Relaxed structures: Cd(0001) on Mo2N(101) (anti-anatase structure)

The metal film is strained to fit the substrate, and the learned potential PET-MAD placed it. DFT then relaxed the substrate's upper half and the film's two nearest planes, with the rest of the film rigid.

The substrate's slab alone (36 Mo and 18 N atoms), relaxed in r2SCAN+rVV10:
54
Lattice="-3.1461 3.8392 0 -8.5987 -7.6785 0 0 0 32.4526" pbc="T T F"
N -8.086 -5.582 5.5
N -6.268 -1.743 5.5
N -4.451 2.097 5.5
Mo -7.178 -3.659 5.693
Mo -5.361 0.18 5.693
Mo -0.397 0.18 5.693
N -8.862 -2.866 6.407
N -3.898 -2.866 6.407
N -2.081 0.973 6.407
Mo -9.726 -4.809 6.519
Mo -7.908 -0.969 6.519
Mo -2.945 -0.969 6.519
Mo -7.304 -5.95 7.386
Mo -5.486 -2.111 7.386
Mo -3.668 1.728 7.386
Mo -7.795 -3.372 8.244
Mo -5.978 0.467 8.244
Mo -1.014 0.467 8.244
Mo -10.235 -4.564 9.161
Mo -5.272 -4.564 9.161
N -9.44 -2.593 9.241
N -4.477 -2.593 9.241
Mo -3.454 -0.725 9.161
N -2.659 1.246 9.241
Mo -7.953 -5.634 10.222
N -6.956 -3.756 10.17
Mo -6.135 -1.795 10.222
N -5.139 0.083 10.17
N -0.175 0.083 10.17
Mo -4.318 2.044 10.222
Mo -8.623 -2.924 11.177
Mo -3.673 -2.95 11.179
Mo -1.849 0.889 11.194
Mo -10.845 -4.26 11.947
Mo -5.938 -4.225 11.999
Mo -4.059 -0.449 12.009
Mo -4.857 2.254 12.838
N -7.648 -3.472 12.948
N -0.793 0.323 12.888
N -5.784 0.369 12.91
Mo -8.607 -5.324 12.987
Mo -6.755 -1.433 12.965
Mo -9.161 -2.688 14.058
Mo -4.126 -2.567 14.069
Mo -2.351 0.831 14.098
Mo -11.399 -3.93 14.537
Mo -6.505 -3.773 14.616
Mo -4.902 -0.105 14.713
Mo -9.056 -5.383 15.436
Mo -7.178 -1.36 15.428
N -3.29 -0.929 15.391
Mo -4.652 2.248 15.529
N -5.994 -5.287 15.686
N -2.432 2.157 15.737

The strained film alone (32 Cd atoms), relaxed in r2SCAN+rVV10:
32
Lattice="-3.1461 3.8392 0 -8.5987 -7.6785 0 0 0 32.4526" pbc="T T F"
Cd -7.47 -4.53 18.213
Cd -10.115 -3.562 18.232
Cd -5.334 -2.606 18.247
Cd -7.974 -1.646 18.18
Cd -3.177 -0.69 18.206
Cd -5.826 0.276 18.213
Cd -3.671 2.19 18.244
Cd -1.02 1.23 18.299
Cd -9.125 -4.861 21.097
Cd -6.976 -2.946 21.082
Cd -9.624 -1.99 21.126
Cd -4.834 -1.029 21.124
Cd -7.471 -0.07 21.072
Cd -2.687 0.893 21.127
Cd -5.333 1.856 21.079
Cd -3.179 3.775 21.118
Cd -7.539 -4.545 23.959
Cd -10.187 -3.586 23.959
Cd -5.39 -2.626 23.959
Cd -8.037 -1.666 23.959
Cd -3.24 -0.706 23.959
Cd -5.888 0.254 23.959
Cd -1.09 1.214 23.959
Cd -3.738 2.173 23.959
Cd -9.138 -4.865 26.745
Cd -6.989 -2.946 26.745
Cd -9.637 -1.986 26.745
Cd -4.839 -1.026 26.745
Cd -7.487 -0.066 26.745
Cd -2.689 0.894 26.745
Cd -5.337 1.853 26.745
Cd -3.188 3.773 26.745

The substrate's slab alone (36 Mo and 18 N atoms), relaxed in r2SCAN+rVV10:
54
Lattice="-3.1461 3.8392 0 -8.5987 -7.6785 0 0 0 32.4526" pbc="T T F"
N -8.086 -5.582 5.5
N -6.268 -1.743 5.5
N -4.451 2.097 5.5
Mo -7.178 -3.659 5.693
Mo -5.361 0.18 5.693
Mo -0.397 0.18 5.693
N -8.862 -2.866 6.407
N -3.898 -2.866 6.407
N -2.081 0.973 6.407
Mo -9.726 -4.809 6.519
Mo -7.908 -0.969 6.519
Mo -2.945 -0.969 6.519
Mo -7.304 -5.95 7.386
Mo -5.486 -2.111 7.386
Mo -3.668 1.728 7.386
Mo -7.795 -3.372 8.244
Mo -5.978 0.467 8.244
Mo -1.014 0.467 8.244
Mo -10.235 -4.564 9.161
Mo -5.272 -4.564 9.161
N -9.44 -2.593 9.241
N -4.477 -2.593 9.241
Mo -3.454 -0.725 9.161
N -2.659 1.246 9.241
Mo -7.953 -5.634 10.222
N -6.956 -3.756 10.17
Mo -6.135 -1.795 10.222
N -5.139 0.083 10.17
N -0.175 0.083 10.17
Mo -4.318 2.044 10.222
Mo -8.625 -2.932 11.168
Mo -3.662 -2.932 11.168
Mo -1.844 0.907 11.168
Mo -10.864 -4.248 11.986
Mo -5.901 -4.248 11.986
Mo -4.083 -0.409 11.986
Mo -8.544 -5.352 12.933
N -7.612 -3.494 12.926
Mo -6.726 -1.513 12.933
Mo -1.763 -1.513 12.933
N -5.794 0.346 12.926
N -0.831 0.346 12.926
Mo -9.145 -2.753 14.037
Mo -4.181 -2.753 14.037
Mo -2.364 1.086 14.037
Mo -11.511 -3.884 14.635
Mo -6.548 -3.884 14.635
Mo -4.73 -0.044 14.635
Mo -8.942 -5.279 15.43
Mo -7.124 -1.44 15.43
Mo -2.161 -1.44 15.43
N -9.035 -1.527 15.702
N -4.071 -1.527 15.702
N -2.253 2.312 15.702

The strained film alone (32 Cd atoms), relaxed in r2SCAN+rVV10:
32
Lattice="-3.1461 3.8392 0 -8.5987 -7.6785 0 0 0 32.4526" pbc="T T F"
Cd -9.269 -6.463 17.616
Cd -7.12 -4.543 17.616
Cd -9.768 -3.583 17.616
Cd -4.97 -2.623 17.616
Cd -7.618 -1.664 17.616
Cd -2.82 -0.704 17.616
Cd -5.468 0.256 17.616
Cd -3.318 2.176 17.616
Cd -8.742 -4.864 20.465
Cd -11.389 -3.904 20.465
Cd -6.592 -2.945 20.465
Cd -9.24 -1.985 20.465
Cd -4.442 -1.025 20.465
Cd -7.09 -0.065 20.465
Cd -2.293 0.895 20.465
Cd -4.94 1.854 20.465
Cd -9.282 -6.472 23.299
Cd -7.133 -4.552 23.299
Cd -9.78 -3.592 23.299
Cd -4.983 -2.633 23.299
Cd -7.631 -1.673 23.299
Cd -2.833 -0.713 23.299
Cd -5.481 0.247 23.299
Cd -3.331 2.166 23.299
Cd -8.732 -4.872 26.084
Cd -11.38 -3.912 26.084
Cd -6.582 -2.952 26.084
Cd -9.23 -1.993 26.084
Cd -4.432 -1.033 26.084
Cd -7.08 -0.073 26.084
Cd -2.283 0.887 26.084
Cd -4.93 1.847 26.084
